Relaxed structures: P21/c SrNb2O6(011) on Pmn21 Cu2CdSiS4(010)

1 cell of SrNb2O6(011) on 2 of Cu2CdSiS4(010), with [100] along [100]; the film is strained by +0.9% and −1.5% in the plane and +0.4% along its normal. The learned potential PET-MAD placed the film on the substrate, for up to three pairs of terminations. DFT then relaxed up to 6 Å on each side of the interface, with the rest of the substrate held and the rest of the film rigid, and the same atoms of each slab alone.

The interface (16 Cd, 32 Cu, 32 Nb, 96 O, 64 S, 16 Si and 16 Sr atoms), relaxed in r2SCAN+rVV10:
272
Lattice="0 7.5793 0 -12.447 0 0 0 0 60.48" pbc="T T F"
S -11.631 1.709 7.736
S -5.407 1.709 7.736
S -11.627 5.879 7.734
S -5.404 5.879 7.734
Cu -9.551 1.845 8.476
Cu -3.327 1.845 8.476
Cu -9.55 5.731 8.481
Cu -3.327 5.731 8.481
S -8.306 7.578 8.485
S -2.083 7.578 8.485
Si -12.382 0.003 8.755
Si -6.158 0.003 8.755
Cd -12.331 3.796 8.989
Cd -6.108 3.796 8.989
S -8.683 3.788 9.145
S -2.46 3.788 9.145
S -11.865 0.005 10.863
Cd -9.312 0.001 10.894
S -5.641 0.005 10.863
Cd -3.089 0.001 10.894
Si -9.292 3.791 11.201
Si -3.068 3.791 11.201
S -11.422 3.792 11.37
S -5.199 3.792 11.37
Cu -12.437 5.728 12.05
Cu -6.214 5.728 12.05
Cu -12.436 1.859 12.052
Cu -6.212 1.859 12.052
S -8.486 2.068 12.181
S -2.263 2.068 12.181
S -8.487 5.515 12.18
S -2.263 5.515 12.18
S -11.607 1.698 14.202
S -5.383 1.698 14.202
S -11.607 5.881 14.202
S -5.383 5.881 14.202
Cu -9.338 1.911 14.312
Cu -3.114 1.911 14.312
Cu -9.338 5.668 14.312
Cu -3.114 5.668 14.312
S -8.313 0 15.042
S -2.09 0 15.042
Si -12.405 0 15.228
Si -6.181 0 15.228
Cd -12.428 3.79 15.416
Cd -6.205 3.79 15.416
S -8.74 3.79 15.487
S -2.517 3.79 15.487
S -11.852 0 17.296
S -5.629 0 17.296
Cd -9.317 0 17.367
Cd -3.093 0 17.367
Si -9.293 3.79 17.555
Si -3.07 3.79 17.555
S -11.425 3.79 17.741
S -5.202 3.79 17.741
Cu -6.226 1.879 18.471
Cu -0.003 1.879 18.471
Cu -6.226 5.7 18.471
Cu -0.003 5.7 18.471
S -8.495 2.091 18.581
S -2.271 2.091 18.581
S -8.495 5.488 18.581
S -2.271 5.488 18.581
S -11.607 1.698 20.617
S -5.383 1.698 20.617
S -11.607 5.881 20.617
S -5.383 5.881 20.617
Cu -9.338 1.911 20.727
Cu -3.114 1.911 20.727
Cu -9.338 5.668 20.727
Cu -3.114 5.668 20.727
S -8.313 0 21.457
S -2.09 0 21.457
Si -12.405 0 21.643
Si -6.181 0 21.643
Cd -12.428 3.79 21.831
Cd -6.205 3.79 21.831
S -8.74 3.79 21.901
S -2.517 3.79 21.901
S -11.852 0 23.711
S -5.629 0 23.711
Cd -9.317 0 23.782
Cd -3.093 0 23.782
Si -9.293 3.79 23.97
Si -3.07 3.79 23.97
S -11.425 3.79 24.155
S -5.202 3.79 24.155
Cu -6.226 1.879 24.886
Cu -0.003 1.879 24.886
Cu -6.226 5.7 24.886
Cu -0.003 5.7 24.886
S -8.495 2.091 24.996
S -2.271 2.091 24.996
S -8.495 5.488 24.996
S -2.271 5.488 24.996
S -5.398 1.694 27.023
S -5.398 5.884 27.023
S -11.636 1.684 27.073
Cu -9.371 1.879 27.126
Cu -3.135 1.865 27.113
Cu -9.371 5.7 27.126
Cu -3.134 5.712 27.113
S -11.636 5.897 27.073
S -8.351 0 27.918
S -2.112 7.578 27.892
Si -6.22 0 28.039
Si -12.43 0.001 28.155
S -8.769 3.79 28.237
Cd -6.253 3.789 28.18
S -2.526 3.788 28.161
Cd -12.432 3.79 28.265
S -5.597 0 30.1
Si -3.004 3.787 30.225
S -11.939 0.004 30.266
Cd -9.427 0.004 30.259
Si -9.285 3.792 30.312
Cd -3.034 7.574 30.253
S -11.405 3.794 30.575
S -5.193 3.789 30.562
Cu -6.424 1.965 30.738
Cu -6.422 5.614 30.736
S -2.315 2.131 31.324
S -2.311 5.442 31.322
S -8.529 2.097 31.389
S -8.528 5.489 31.386
Cu -0.023 1.929 31.479
Cu -0.02 5.661 31.478
O -12.122 2.169 33.424
O -12.122 5.433 33.423
Sr -3.92 3.797 33.499
Sr -10.187 3.801 33.706
O -7.42 3.801 34.063
O -7.02 0.012 34.443
O -2.44 2.155 34.441
O -2.442 5.449 34.433
O -9.178 1.749 34.719
O -9.177 5.852 34.72
Nb -7.104 1.956 34.784
O -5.253 2.185 34.786
O -5.254 5.413 34.782
Nb -7.105 5.651 34.784
O -0.676 0.012 35.029
Nb -0.654 1.937 34.957
Nb -0.657 5.668 34.955
O -3.892 0.009 35.629
O -0.414 3.802 35.639
Nb -3.616 1.814 36.209
Nb -3.62 5.777 36.204
O -9.765 3.801 36.333
O -3.66 3.798 36.315
O -11.543 1.589 36.448
Nb -9.739 1.835 36.539
Nb -9.739 5.758 36.542
O -11.543 6.012 36.45
O -7.379 2.11 36.58
O -7.379 5.497 36.58
O -1.896 1.682 36.932
O -1.899 5.919 36.925
O -9.172 0.011 36.999
O -4.625 1.549 37.795
O -4.636 6.046 37.786
Sr -6.686 0.015 37.855
Sr -0.411 0.011 38.088
Sr -1.249 3.804 38.11
O -9.44 2.276 38.528
Sr -7.302 3.805 38.522
O -9.438 5.335 38.534
O -4.879 3.809 39.264
O -12.267 2.186 39.41
O -12.264 5.425 39.418
O -6.584 1.636 39.685
O -6.586 5.972 39.688
O -10.638 0.018 39.77
Nb -4.409 2.038 39.778
Nb -4.388 5.72 39.793
O -2.558 2.309 39.911
O -2.552 5.333 39.885
O -4.26 0.02 40.061
Nb -10.487 2.016 40.069
Nb -10.485 5.704 40.06
O -1.157 0.018 40.549
O -10.358 3.805 40.743
Nb -1.02 1.803 41.223
O -7.246 3.803 41.223
Nb -1.015 5.695 41.233
O -8.951 1.514 41.381
O -8.958 6.067 41.408
Nb -7.097 1.783 41.51
O -0.871 3.805 41.52
Nb -7.118 5.679 41.493
O -4.928 2.181 41.604
O -4.926 5.43 41.599
O -11.69 1.635 41.883
O -11.692 5.978 41.883
O -6.633 0.014 42.025
Sr -4.162 0.023 42.763
O -2.029 1.519 42.777
O -2.041 6.075 42.763
Sr -10.194 0.03 43.122
Sr -11.209 3.809 43.173
O -6.931 2.319 43.515
Sr -4.794 3.813 43.524
O -6.918 5.34 43.529
O -2.328 3.822 44.266
O -9.716 2.2 44.412
O -9.713 5.439 44.419
O -4.033 1.65 44.686
O -4.035 5.986 44.69
O -8.086 0.032 44.771
Nb -1.858 2.052 44.779
Nb -1.837 5.734 44.795
O -0.007 2.323 44.913
O -0.001 5.347 44.887
O -1.709 0.034 45.062
Nb -7.936 2.029 45.07
Nb -7.934 5.718 45.062
O -11.053 0.032 45.551
O -7.807 3.818 45.745
Nb -10.916 1.817 46.224
O -4.695 3.817 46.225
Nb -10.911 5.709 46.235
O -6.4 1.528 46.383
O -6.407 6.081 46.41
Nb -4.546 1.796 46.511
O -10.767 3.819 46.522
Nb -4.567 5.693 46.494
O -2.377 2.195 46.606
O -2.375 5.444 46.601
O -9.139 1.649 46.884
O -9.141 5.991 46.884
O -4.082 0.028 47.027
Sr -1.655 0.028 47.735
O -11.987 1.573 47.758
O -11.986 6.069 47.754
Sr -7.645 0.032 48.148
Sr -8.584 3.824 48.222
Sr -2.326 3.82 48.449
O -4.335 2.267 48.501
O -4.326 5.393 48.508
O -7.036 2.174 49.319
O -12.301 3.825 49.317
O -7.032 5.474 49.323
O -1.642 1.679 49.692
Nb -11.698 1.998 49.736
Nb -11.698 5.658 49.733
O -1.642 5.96 49.691
O -9.905 2.241 49.806
O -9.905 5.412 49.805
O -11.701 0.036 49.962
O -5.3 0.04 50.031
Nb -5.367 2.02 50.085
Nb -5.365 5.628 50.092
O -8.486 0.036 50.561
O -5.038 3.826 50.647
O -8.341 3.827 51.205
Nb -8.353 1.893 51.326
Nb -8.351 5.76 51.326
Nb -1.891 1.864 51.478
Nb -1.891 5.771 51.478
O -3.735 1.632 51.616
O -12.277 2.087 51.567
O -12.278 5.567 51.566
O -3.732 6.024 51.621
O -1.988 3.824 51.736
O -6.543 1.709 51.88
O -6.541 5.946 51.881
O -1.527 0.038 52.295
Sr -11.229 0.035 52.53
O -9.369 1.579 52.744
O -9.365 6.074 52.747
Sr -5.138 0.039 52.754

The strained slab of P21/c SrNb2O6(011) alone (32 Nb, 96 O and 16 Sr atoms), relaxed in r2SCAN+rVV10:
144
Lattice="0 7.5793 0 -12.447 0 0 0 0 33.6" pbc="T T F"
O -12.063 2.246 7.206
Sr -3.852 3.799 7.194
O -12.063 5.359 7.207
Sr -10.203 3.803 7.396
O -7.45 3.802 7.641
O -2.451 2.131 8.071
O -2.452 5.469 8.07
O -7.002 0.013 8.168
O -9.157 1.75 8.365
O -5.259 2.214 8.371
O -5.261 5.386 8.369
O -9.156 5.853 8.367
Nb -7.102 1.964 8.456
Nb -7.103 5.644 8.457
Nb -0.634 1.946 8.629
Nb -0.635 5.659 8.629
O -0.655 0.012 8.747
O -3.958 0.01 9.282
O -0.489 3.802 9.387
Nb -3.624 5.784 9.849
Nb -3.622 1.81 9.852
O -3.688 3.799 9.918
O -9.739 3.801 9.974
O -11.527 1.598 10.142
O -11.527 6.003 10.145
Nb -9.731 1.836 10.2
O -7.359 2.139 10.244
O -7.359 5.468 10.245
Nb -9.731 5.758 10.204
O -9.144 0.012 10.641
O -1.943 1.672 10.617
O -1.947 5.931 10.613
O -4.642 1.566 11.444
O -4.653 6.03 11.438
Sr -6.67 0.016 11.502
Sr -0.427 0.012 11.735
Sr -1.307 3.805 11.79
O -9.452 2.274 12.183
Sr -7.317 3.805 12.195
O -9.449 5.338 12.19
O -4.902 3.809 12.918
O -12.29 2.187 13.064
O -12.287 5.425 13.071
O -6.607 1.636 13.338
O -6.609 5.973 13.342
O -10.661 0.018 13.424
Nb -4.432 2.038 13.431
Nb -4.411 5.721 13.447
O -2.576 5.333 13.539
O -2.581 2.31 13.565
O -4.283 0.02 13.714
Nb -10.51 2.016 13.723
Nb -10.508 5.705 13.714
O -1.18 0.019 14.203
O -10.381 3.805 14.397
Nb -1.043 1.803 14.877
O -7.269 3.803 14.877
Nb -1.039 5.695 14.887
O -8.974 1.515 15.035
Nb -7.141 5.679 15.146
O -8.981 6.067 15.062
Nb -7.12 1.783 15.164
O -0.894 3.806 15.174
O -4.952 2.182 15.258
O -4.95 5.43 15.253
O -11.713 1.636 15.537
O -11.716 5.978 15.537
O -6.656 0.014 15.679
Sr -4.186 0.023 16.417
O -2.052 1.519 16.431
O -2.064 6.076 16.417
Sr -10.217 0.03 16.776
Sr -11.232 3.809 16.827
O -6.954 2.319 17.169
Sr -4.818 3.814 17.178
O -6.941 5.34 17.183
O -2.351 3.823 17.92
O -9.739 2.2 18.065
O -9.736 5.439 18.073
O -4.056 1.65 18.34
O -4.058 5.986 18.344
O -8.11 0.032 18.425
Nb -1.881 2.052 18.433
Nb -1.86 5.734 18.448
O -0.024 5.347 18.541
O -0.03 2.323 18.567
O -1.732 0.034 18.716
Nb -7.959 2.03 18.724
Nb -7.957 5.718 18.715
O -11.076 0.032 19.205
O -7.83 3.819 19.398
Nb -10.939 1.817 19.878
O -4.718 3.817 19.879
Nb -10.934 5.709 19.889
O -6.423 1.528 20.037
Nb -4.59 5.693 20.148
O -6.43 6.081 20.064
Nb -4.569 1.797 20.165
O -10.79 3.82 20.176
O -2.4 2.195 20.26
O -2.399 5.444 20.255
O -9.162 1.65 20.538
O -9.165 5.992 20.538
O -4.105 0.028 20.681
Sr -1.678 0.029 21.389
O -12.01 1.573 21.412
O -12.009 6.069 21.408
Sr -7.668 0.033 21.802
Sr -8.607 3.824 21.876
Sr -2.349 3.821 22.103
O -4.358 2.268 22.155
O -4.349 5.393 22.161
O -7.059 2.175 22.972
O -12.324 3.825 22.97
O -7.056 5.475 22.977
O -1.665 1.68 23.345
O -1.665 5.96 23.345
Nb -11.722 1.998 23.39
Nb -11.721 5.659 23.386
O -9.928 2.241 23.46
O -9.928 5.413 23.459
O -11.724 0.037 23.615
O -5.323 0.04 23.684
Nb -5.39 2.02 23.739
Nb -5.388 5.629 23.745
O -8.509 0.037 24.215
O -5.061 3.827 24.3
O -8.365 3.828 24.859
Nb -8.376 1.894 24.98
Nb -8.374 5.76 24.98
Nb -1.914 1.865 25.131
Nb -1.914 5.771 25.131
O -12.301 2.087 25.221
O -12.301 5.568 25.22
O -3.758 1.632 25.27
O -3.756 6.025 25.275
O -2.011 3.824 25.39
O -6.567 1.71 25.534
O -6.564 5.946 25.535
O -1.55 0.038 25.949
Sr -11.252 0.035 26.184
Sr -5.161 0.039 26.408
O -9.393 1.58 26.398
O -9.388 6.074 26.4

The interface (16 Cd, 32 Cu, 32 Nb, 96 O, 64 S, 16 Si and 16 Sr atoms), relaxed in r2SCAN+rVV10:
272
Lattice="0 7.5793 0 -12.447 0 0 0 0 60.48" pbc="T T F"
S -11.631 1.709 7.769
S -5.407 1.709 7.769
S -11.627 5.879 7.767
S -5.404 5.879 7.767
Cu -9.551 1.845 8.509
Cu -3.327 1.845 8.509
Cu -9.55 5.731 8.514
Cu -3.327 5.731 8.514
S -8.306 7.578 8.517
S -2.083 7.578 8.517
Si -12.382 0.003 8.788
Si -6.158 0.003 8.788
Cd -12.331 3.796 9.022
Cd -6.108 3.796 9.022
S -8.683 3.788 9.178
S -2.46 3.788 9.178
S -11.865 0.005 10.895
Cd -9.312 0.001 10.927
S -5.641 0.005 10.895
Cd -3.089 0.001 10.927
Si -9.292 3.791 11.234
Si -3.068 3.791 11.234
S -11.422 3.792 11.403
S -5.199 3.792 11.403
Cu -12.436 1.859 12.084
Cu -6.212 1.859 12.084
Cu -12.437 5.728 12.082
Cu -6.214 5.728 12.082
S -8.486 2.068 12.214
S -2.263 2.068 12.214
S -8.487 5.515 12.213
S -2.263 5.515 12.213
S -11.607 1.698 14.235
S -5.383 1.698 14.235
S -11.607 5.881 14.235
S -5.383 5.881 14.235
Cu -9.338 1.911 14.344
Cu -3.114 1.911 14.344
Cu -9.338 5.668 14.344
Cu -3.114 5.668 14.344
S -8.313 0 15.075
S -2.09 0 15.075
Si -12.405 0 15.26
Si -6.181 0 15.26
Cd -12.428 3.79 15.448
Cd -6.205 3.79 15.448
S -8.74 3.79 15.519
S -2.517 3.79 15.519
S -11.852 0 17.329
S -5.629 0 17.329
Cd -9.317 0 17.4
Cd -3.093 0 17.4
Si -9.293 3.79 17.588
Si -3.07 3.79 17.588
S -11.425 3.79 17.773
S -5.202 3.79 17.773
Cu -6.226 1.879 18.504
Cu -0.003 1.879 18.504
Cu -6.226 5.7 18.504
Cu -0.003 5.7 18.504
S -8.495 2.091 18.614
S -2.271 2.091 18.614
S -8.495 5.488 18.614
S -2.271 5.488 18.614
S -11.607 1.698 20.65
S -5.383 1.698 20.65
S -11.607 5.881 20.65
S -5.383 5.881 20.65
Cu -9.338 1.911 20.759
Cu -3.114 1.911 20.759
Cu -9.338 5.668 20.759
Cu -3.114 5.668 20.759
S -8.313 0 21.49
S -2.09 0 21.49
Si -12.405 0 21.675
Si -6.181 0 21.675
Cd -12.428 3.79 21.863
S -8.74 3.79 21.934
Cd -6.205 3.79 21.863
S -2.517 3.79 21.934
S -11.852 0 23.744
S -5.629 0 23.744
Cd -9.317 0 23.815
Cd -3.093 0 23.815
Si -9.293 3.79 24.003
Si -3.07 3.79 24.003
S -11.425 3.79 24.188
S -5.202 3.79 24.188
Cu -6.226 1.879 24.919
Cu -0.003 1.879 24.919
Cu -6.226 5.7 24.919
Cu -0.003 5.7 24.919
S -8.495 2.091 25.028
S -2.271 2.091 25.028
S -8.495 5.488 25.028
S -2.271 5.488 25.028
S -11.623 1.708 27.054
S -5.42 1.71 27.107
Cu -9.365 1.858 27.137
Cu -9.365 5.719 27.137
S -11.624 5.87 27.054
S -5.419 5.868 27.107
Cu -3.15 1.931 27.177
Cu -3.15 5.646 27.178
S -2.12 -0.001 27.849
S -8.322 7.578 27.898
Si -12.44 -0.001 28.045
Si -6.191 0 28.149
S -8.722 3.789 28.126
Cd -0.13 3.789 28.186
Cd -6.168 3.789 28.437
S -2.631 3.789 28.433
S -11.87 7.578 30.114
Cd -9.322 -0.001 30.224
S -5.652 0 30.247
Cd -3.099 0.001 30.16
Si -9.288 3.789 30.151
S -11.469 3.788 30.538
Si -3.134 3.79 30.559
Cu -0.241 1.958 30.775
S -5.26 3.79 30.799
Cu -0.24 5.617 30.773
S -8.587 2.138 31.244
S -8.588 5.44 31.245
Cu -6.324 1.87 31.471
S -2.317 2.051 31.518
S -2.317 5.53 31.517
Cu -6.325 5.71 31.47
O -6.363 1.513 33.411
Sr -10.029 3.788 33.394
O -6.363 6.065 33.41
Sr -4.373 0.001 33.639
O -1.724 0.001 33.976
O -9.217 1.685 34.362
O -1.261 3.791 34.394
O -9.215 5.889 34.365
O -3.466 2.076 34.637
O -3.466 5.505 34.634
Nb -1.357 1.841 34.698
O -7.536 3.789 34.693
Nb -1.354 5.744 34.698
O -11.963 1.662 34.762
O -11.961 5.917 34.766
Nb -7.407 1.839 34.892
Nb -7.406 5.744 34.892
O -7.236 -0.001 35.616
O -10.597 3.787 35.635
O -4.128 0 36.213
Nb -10.371 1.893 36.152
Nb -10.367 5.668 36.157
O -5.862 2.279 36.312
O -5.861 5.297 36.308
Nb -4.052 1.967 36.432
Nb -4.051 5.604 36.429
O -1.697 1.671 36.489
O -1.696 5.912 36.489
O -10.332 7.575 36.497
O -8.623 2.136 36.822
O -8.619 5.441 36.827
O -3.481 3.79 36.916
O -11.4 2.25 37.708
O -11.388 5.318 37.719
Sr -0.996 3.793 37.755
Sr -7.172 3.789 38.034
Sr -8.053 0.003 38.062
Sr -1.639 0.004 38.447
O -3.781 1.534 38.436
O -3.784 6.055 38.429
O -11.652 0.007 39.181
O -6.59 1.624 39.334
O -6.593 5.964 39.326
O -0.912 2.171 39.605
O -0.91 5.414 39.601
Nb -11.161 1.919 39.709
O -4.963 3.796 39.686
Nb -11.182 5.816 39.694
O -9.325 1.532 39.801
O -9.331 6.087 39.828
Nb -4.811 1.903 39.976
O -11.033 3.798 39.977
Nb -4.813 5.794 39.985
O -7.93 3.796 40.465
O -4.684 0.003 40.659
O -1.572 0.002 41.14
Nb -7.788 1.894 41.15
Nb -7.793 5.581 41.139
O -3.284 2.266 41.325
O -3.277 5.292 41.298
O -7.644 0.004 41.437
Nb -1.444 1.877 41.409
Nb -1.423 5.561 41.426
O -11.699 1.629 41.516
O -11.701 5.959 41.521
O -6.018 2.176 41.799
O -6.016 5.413 41.799
O -0.959 3.792 41.942
O -8.814 2.274 42.68
Sr -10.935 3.801 42.68
O -8.802 5.297 42.693
Sr -4.52 3.808 43.039
Sr -5.535 0.008 43.089
Sr -11.567 0.012 43.44
O -1.244 1.539 43.446
O -1.257 6.097 43.431
O -9.1 0.021 44.182
O -4.039 1.637 44.336
O -4.042 5.978 44.328
O -10.808 2.185 44.606
O -10.806 5.427 44.603
Nb -8.61 1.933 44.711
O -2.412 3.809 44.688
Nb -8.631 5.83 44.696
O -6.774 1.545 44.803
O -6.78 6.101 44.83
Nb -2.26 1.917 44.978
O -8.482 3.812 44.979
Nb -2.262 5.807 44.987
O -5.378 3.81 45.467
O -2.133 0.017 45.661
O -11.468 0.016 46.142
Nb -5.242 5.595 46.141
Nb -5.237 1.907 46.152
O -0.733 2.279 46.326
O -0.726 5.306 46.3
O -5.093 0.018 46.438
Nb -11.34 1.891 46.411
Nb -11.319 5.574 46.428
O -9.148 1.642 46.517
O -9.15 5.973 46.523
O -3.467 2.19 46.801
O -3.465 5.427 46.801
O -10.855 3.806 46.943
O -6.288 2.268 47.683
Sr -8.41 3.807 47.652
O -6.287 5.348 47.688
Sr -1.951 3.811 48.043
Sr -2.911 0.023 48.096
Sr -9.094 0.02 48.364
O -11.121 1.558 48.425
O -11.13 6.075 48.417
O -6.624 0.023 49.226
O -1.416 1.657 49.258
O -1.419 5.97 49.253
O -8.378 2.155 49.593
O -8.379 5.465 49.592
Nb -6.026 1.85 49.683
O -12.191 3.817 49.674
Nb -6.029 5.792 49.686
O -4.223 1.519 49.783
O -4.224 6.109 49.784
O -5.964 3.813 49.902
Nb -12.165 1.908 49.986
Nb -12.167 5.733 49.98
O -2.831 3.814 50.426
O -11.923 0.025 50.604
Nb -2.711 2.001 51.214
Nb -2.713 5.627 51.216
O -2.532 0.024 51.412
Nb -8.724 1.987 51.377
O -10.542 2.197 51.358
O -10.546 5.431 51.356
Nb -8.728 5.634 51.376
O -6.615 1.749 51.484
O -6.614 5.877 51.486
O -8.809 0.022 51.696
O -0.888 2.131 51.781
O -0.891 5.495 51.779
O -8.323 3.814 52.16
Sr -5.63 3.812 52.471
O -3.716 2.312 52.643
O -3.72 5.315 52.643
Sr -0.432 0.022 52.73

The strained slab of P21/c SrNb2O6(011) alone (32 Nb, 96 O and 16 Sr atoms), relaxed in r2SCAN+rVV10:
144
Lattice="0 7.5793 0 -12.447 0 0 0 0 33.6" pbc="T T F"
Sr -9.664 3.788 7.129
O -6.366 1.507 7.22
O -6.366 6.073 7.219
Sr -4.452 0.001 7.38
O -1.747 0.002 7.691
O -9.202 1.68 8.084
O -1.268 3.792 8.132
O -9.201 5.896 8.086
O -3.462 2.066 8.365
O -7.552 3.789 8.441
O -3.462 5.515 8.363
O -11.992 1.614 8.534
Nb -1.363 1.829 8.476
Nb -1.361 5.756 8.476
O -11.992 5.966 8.54
Nb -7.37 1.817 8.653
Nb -7.37 5.764 8.653
O -10.6 3.788 9.255
O -7.235 0 9.435
Nb -10.367 1.902 9.875
Nb -10.364 5.659 9.88
O -4.128 0.001 9.953
O -5.851 2.297 10.077
O -5.851 5.281 10.073
Nb -4.047 1.968 10.174
Nb -4.047 5.605 10.17
O -10.325 7.576 10.204
O -1.716 1.667 10.261
O -1.716 5.917 10.261
O -8.657 2.153 10.592
O -3.469 3.79 10.648
O -8.653 5.425 10.597
O -11.401 2.264 11.437
O -11.389 5.308 11.447
Sr -0.995 3.793 11.504
Sr -8.101 0.003 11.815
Sr -7.184 3.789 11.776
Sr -1.661 0.003 12.201
O -3.796 1.535 12.178
O -3.799 6.053 12.171
O -11.672 0.007 12.919
O -6.611 1.623 13.072
O -6.613 5.964 13.064
O -0.932 2.171 13.343
O -0.931 5.413 13.339
Nb -11.181 1.919 13.447
O -4.984 3.795 13.424
Nb -11.202 5.816 13.432
O -9.346 1.531 13.539
O -9.351 6.087 13.566
Nb -4.831 1.903 13.714
O -11.053 3.797 13.715
Nb -4.834 5.793 13.723
O -7.95 3.796 14.203
O -4.704 0.003 14.397
O -1.593 0.001 14.878
Nb -7.809 1.893 14.888
Nb -7.814 5.581 14.877
O -3.297 5.292 15.036
Nb -1.464 1.877 15.147
O -3.304 2.265 15.063
O -7.664 0.004 15.175
Nb -1.443 5.56 15.164
O -11.72 1.629 15.254
O -11.722 5.959 15.259
O -6.039 2.176 15.537
O -6.037 5.413 15.537
O -0.98 3.791 15.68
O -8.834 2.273 16.418
Sr -10.956 3.8 16.418
O -8.823 5.296 16.431
Sr -5.555 0.007 16.827
Sr -4.54 3.807 16.777
Sr -11.588 0.012 17.178
O -1.264 1.538 17.184
O -1.278 6.097 17.169
O -9.121 0.021 17.92
O -4.059 1.637 18.074
O -4.062 5.977 18.066
O -10.828 2.184 18.344
O -10.827 5.427 18.341
Nb -8.63 1.932 18.449
O -2.433 3.809 18.426
Nb -8.651 5.829 18.434
O -6.795 1.545 18.541
O -6.8 6.101 18.568
Nb -2.28 1.916 18.716
O -8.502 3.811 18.717
Nb -2.283 5.807 18.725
O -5.399 3.81 19.205
O -2.153 0.017 19.399
O -11.489 0.015 19.88
Nb -5.258 1.907 19.89
Nb -5.262 5.594 19.879
O -0.746 5.306 20.037
Nb -11.36 1.891 20.149
O -0.753 2.279 20.064
O -5.113 0.018 20.176
Nb -11.339 5.574 20.166
O -9.169 1.642 20.255
O -9.171 5.973 20.261
O -3.488 2.19 20.539
O -3.485 5.427 20.539
O -10.875 3.805 20.681
O -6.308 2.268 21.421
Sr -8.431 3.807 21.39
O -6.308 5.347 21.426
Sr -2.932 0.022 21.834
Sr -1.972 3.811 21.781
Sr -9.114 0.019 22.102
O -11.141 1.557 22.163
O -11.15 6.074 22.155
O -6.644 0.023 22.964
O -1.436 1.657 22.996
O -1.439 5.969 22.991
O -8.399 2.155 23.331
O -8.4 5.465 23.33
Nb -6.046 1.85 23.421
O -12.212 3.816 23.412
Nb -6.049 5.791 23.424
O -4.244 1.519 23.521
O -4.245 6.108 23.522
O -5.985 3.813 23.64
Nb -12.185 1.907 23.723
Nb -12.188 5.733 23.718
O -2.852 3.814 24.164
O -11.943 0.024 24.342
Nb -2.731 2 24.952
Nb -2.734 5.627 24.954
O -2.553 0.024 25.15
Nb -8.745 1.987 25.115
O -10.563 2.197 25.096
O -10.567 5.431 25.094
Nb -8.749 5.633 25.114
O -6.635 1.749 25.222
O -6.635 5.876 25.224
O -8.83 0.021 25.434
O -0.908 2.131 25.519
O -0.912 5.495 25.517
O -8.344 3.813 25.898
Sr -5.651 3.812 26.209
O -3.736 2.312 26.381
O -3.741 5.314 26.381
Sr -0.453 0.022 26.468
